Relaxed structures: AuC2N3

Biaxial strain was applied to AuC2N3 in the (001) plane. Positive strain is tensile. The atoms and the rest of the lattice relaxed, so that the only stress is the imposed one.

AuC2N3 (Cmcm), relaxed in HSE06+D3 (VASP):
{"group": "Cmcm", "cell": {"a": 3.548, "b": 6.176, "c": 16.629}, "sites": [["Au", "4a", 0, 0, 0], ["C", "8f", 0, 0.13, 0.1807], ["N", "4c", 0, 0.22, 0.25], ["N", "8f", 0, 0.071, 0.1145]]}

AuC2N3 (Cmcm), relaxed in r2SCAN+rVV10 (our DFT code):
{"group": "Cmcm", "cell": {"a": 3.356, "b": 5.781, "c": 16.693}, "sites": [["Au", "4a", 0, 0, 0], ["C", "8f", 0, 0.1314, 0.1811], ["N", "4c", 0, 0.2295, 0.25], ["N", "8f", 0, 0.0697, 0.1148]]}

AuC2N3 (Cmcm), -2.4% biaxial strain in the (001) plane, relaxed in HSE06+D3 (VASP):
{"group": "Cmcm", "cell": {"a": 3.466, "b": 6.027, "c": 16.702}, "sites": [["Au", "4a", 0, 0, 0], ["C", "8f", 0, 0.1235, 0.6809], ["N", "4c", 0, 0.2146, 0.75], ["N", "8f", 0, 0.065, 0.6147]]}

AuC2N3 (Cmcm), -2.4% biaxial strain in the (001) plane, relaxed in rVV10 (our DFT code):
{"group": "Cmcm", "cell": {"a": 3.344, "b": 5.731, "c": 16.984}, "sites": [["Au", "4a", 0, 0, 0], ["C", "8f", 0, 0.1142, 0.1815], ["N", "4c", 0, 0.2121, 0.25], ["N", "8f", 0, 0.055, 0.1155]]}

AuC2N3 (Cmcm), -2.4% biaxial strain in the (001) plane, relaxed in r2SCAN+D3(BJ) (our DFT code):
{"group": "Cmcm", "cell": {"a": 3.304, "b": 5.685, "c": 16.757}, "sites": [["Au", "4a", 0, 0, 0], ["C", "8f", 0, 0.1238, 0.1812], ["N", "4c", 0, 0.2221, 0.25], ["N", "8f", 0, 0.0632, 0.115]]}

AuC2N3 (Cmcm), -2.4% biaxial strain in the (001) plane, relaxed in r2SCAN+rVV10 (our DFT code):
{"group": "Cmcm", "cell": {"a": 3.275, "b": 5.644, "c": 16.767}, "sites": [["Au", "4a", 0, 0, 0], ["C", "8f", 0, 0.1242, 0.6812], ["N", "4c", 0, 0.2238, 0.75], ["N", "8f", 0, 0.063, 0.6151]]}

AuC2N3 (Cmcm), -1.2% biaxial strain in the (001) plane, relaxed in HSE06+D3 (VASP):
{"group": "Cmcm", "cell": {"a": 3.508, "b": 6.101, "c": 16.667}, "sites": [["Au", "4a", 0, 0, 0], ["C", "8f", 0, 0.1266, 0.1808], ["N", "4c", 0, 0.2172, 0.25], ["N", "8f", 0, 0.0678, 0.1146]]}

AuC2N3 (Cmcm), -1.2% biaxial strain in the (001) plane, relaxed in rVV10 (our DFT code):
{"group": "Cmcm", "cell": {"a": 3.385, "b": 5.801, "c": 16.95}, "sites": [["Au", "4a", 0, 0, 0], ["C", "8f", 0, 0.1177, 0.6814], ["N", "4c", 0, 0.2149, 0.75], ["N", "8f", 0, 0.0583, 0.6154]]}

AuC2N3 (Cmcm), -1.2% biaxial strain in the (001) plane, relaxed in r2SCAN+D3(BJ) (our DFT code):
{"group": "Cmcm", "cell": {"a": 3.345, "b": 5.754, "c": 16.723}, "sites": [["Au", "4a", 0, 0, 0], ["C", "8f", 0, 0.127, 0.1811], ["N", "4c", 0, 0.2247, 0.25], ["N", "8f", 0, 0.0663, 0.1149]]}

AuC2N3 (Cmcm), -1.2% biaxial strain in the (001) plane, relaxed in r2SCAN+rVV10 (our DFT code):
{"group": "Cmcm", "cell": {"a": 3.315, "b": 5.713, "c": 16.73}, "sites": [["Au", "4a", 0, 0, 0], ["C", "8f", 0, 0.1278, 0.6811], ["N", "4c", 0, 0.2267, 0.75], ["N", "8f", 0, 0.0664, 0.615]]}

AuC2N3 (Cmcm), +1.2% biaxial strain in the (001) plane, relaxed in HSE06+D3 (VASP):
{"group": "Cmcm", "cell": {"a": 3.594, "b": 6.249, "c": 16.595}, "sites": [["Au", "4a", 0, 0, 0], ["C", "8f", 0, 0.1327, 0.1806], ["N", "4c", 0, 0.222, 0.25], ["N", "8f", 0, 0.0737, 0.1144]]}

AuC2N3 (Cmcm), +1.2% biaxial strain in the (001) plane, relaxed in rVV10 (our DFT code):
{"group": "Cmcm", "cell": {"a": 3.467, "b": 5.942, "c": 16.878}, "sites": [["Au", "4a", 0, 0, 0], ["C", "8f", 0, 0.1246, 0.6812], ["N", "4c", 0, 0.2204, 0.75], ["N", "8f", 0, 0.0648, 0.6151]]}

AuC2N3 (Cmcm), +1.2% biaxial strain in the (001) plane, relaxed in r2SCAN+D3(BJ) (our DFT code):
{"group": "Cmcm", "cell": {"a": 3.426, "b": 5.894, "c": 16.65}, "sites": [["Au", "4a", 0, 0, 0], ["C", "8f", 0, 0.1335, 0.1809], ["N", "4c", 0, 0.2298, 0.25], ["N", "8f", 0, 0.0725, 0.1146]]}

AuC2N3 (Cmcm), +1.2% biaxial strain in the (001) plane, relaxed in r2SCAN+rVV10 (our DFT code):
{"group": "Cmcm", "cell": {"a": 3.396, "b": 5.852, "c": 16.655}, "sites": [["Au", "4a", 0, 0, 0], ["C", "8f", 0, 0.1347, 0.181], ["N", "4c", 0, 0.2322, 0.25], ["N", "8f", 0, 0.0727, 0.1147]]}

AuC2N3 (Cmcm), +2.4% biaxial strain in the (001) plane, relaxed in HSE06+D3 (VASP):
{"group": "Cmcm", "cell": {"a": 3.636, "b": 6.324, "c": 16.558}, "sites": [["Au", "4a", 0, 0, 0], ["C", "8f", 0, 0.1357, 0.1805], ["N", "4c", 0, 0.2243, 0.25], ["N", "8f", 0, 0.0766, 0.1142]]}

AuC2N3 (Cmcm), +2.4% biaxial strain in the (001) plane, relaxed in rVV10 (our DFT code):
{"group": "Cmcm", "cell": {"a": 3.508, "b": 6.013, "c": 16.841}, "sites": [["Au", "4a", 0, 0, 0], ["C", "8f", 0, 0.1281, 0.1811], ["N", "4c", 0, 0.2232, 0.25], ["N", "8f", 0, 0.0682, 0.115]]}

AuC2N3 (Cmcm), +2.4% biaxial strain in the (001) plane, relaxed in r2SCAN+D3(BJ) (our DFT code):
{"group": "Cmcm", "cell": {"a": 3.467, "b": 5.964, "c": 16.613}, "sites": [["Au", "4a", 0, 0, 0], ["C", "8f", 0, 0.1368, 0.1808], ["N", "4c", 0, 0.2323, 0.25], ["N", "8f", 0, 0.0756, 0.1145]]}

AuC2N3 (Cmcm), +2.4% biaxial strain in the (001) plane, relaxed in r2SCAN+rVV10 (our DFT code):
{"group": "Cmcm", "cell": {"a": 3.436, "b": 5.921, "c": 16.616}, "sites": [["Au", "4a", 0, 0, 0], ["C", "8f", 0, 0.1379, 0.6809], ["N", "4c", 0, 0.2347, 0.75], ["N", "8f", 0, 0.0758, 0.6145]]}

AuC2N3 (Cmcm), +2.4% biaxial strain in the (001) plane, other dimensions held, relaxed in HSE06+D3 (VASP):
{"group": "Cmcm", "cell": {"a": 3.636, "b": 6.324, "c": 16.63}, "sites": [["Au", "4a", 0, 0, 0], ["C", "8f", 0, 0.1286, 0.1806], ["N", "4c", 0, 0.2159, 0.25], ["N", "8f", 0, 0.0714, 0.1143]]}

AuC2N3 (Cmcm), +2.4% biaxial strain in the (001) plane, other dimensions held, relaxed in rVV10 (our DFT code):
{"group": "Cmcm", "cell": {"a": 3.508, "b": 6.013, "c": 16.914}, "sites": [["Au", "4a", 0, 0, 0], ["C", "8f", 0, 0.1201, 0.1812], ["N", "4c", 0, 0.2138, 0.25], ["N", "8f", 0, 0.0624, 0.115]]}

AuC2N3 (Cmcm), +2.4% biaxial strain in the (001) plane, other dimensions held, relaxed in r2SCAN+D3(BJ) (our DFT code):
{"group": "Cmcm", "cell": {"a": 3.467, "b": 5.964, "c": 16.691}, "sites": [["Au", "4a", 0, 0, 0], ["C", "8f", 0, 0.1284, 0.1809], ["N", "4c", 0, 0.2225, 0.25], ["N", "8f", 0, 0.0696, 0.1146]]}

AuC2N3 (Cmcm), +2.4% biaxial strain in the (001) plane, other dimensions held, relaxed in r2SCAN+rVV10 (our DFT code):
{"group": "Cmcm", "cell": {"a": 3.436, "b": 5.921, "c": 16.691}, "sites": [["Au", "4a", 0, 0, 0], ["C", "8f", 0, 0.1301, 0.6809], ["N", "4c", 0, 0.2255, 0.75], ["N", "8f", 0, 0.0702, 0.6146]]}
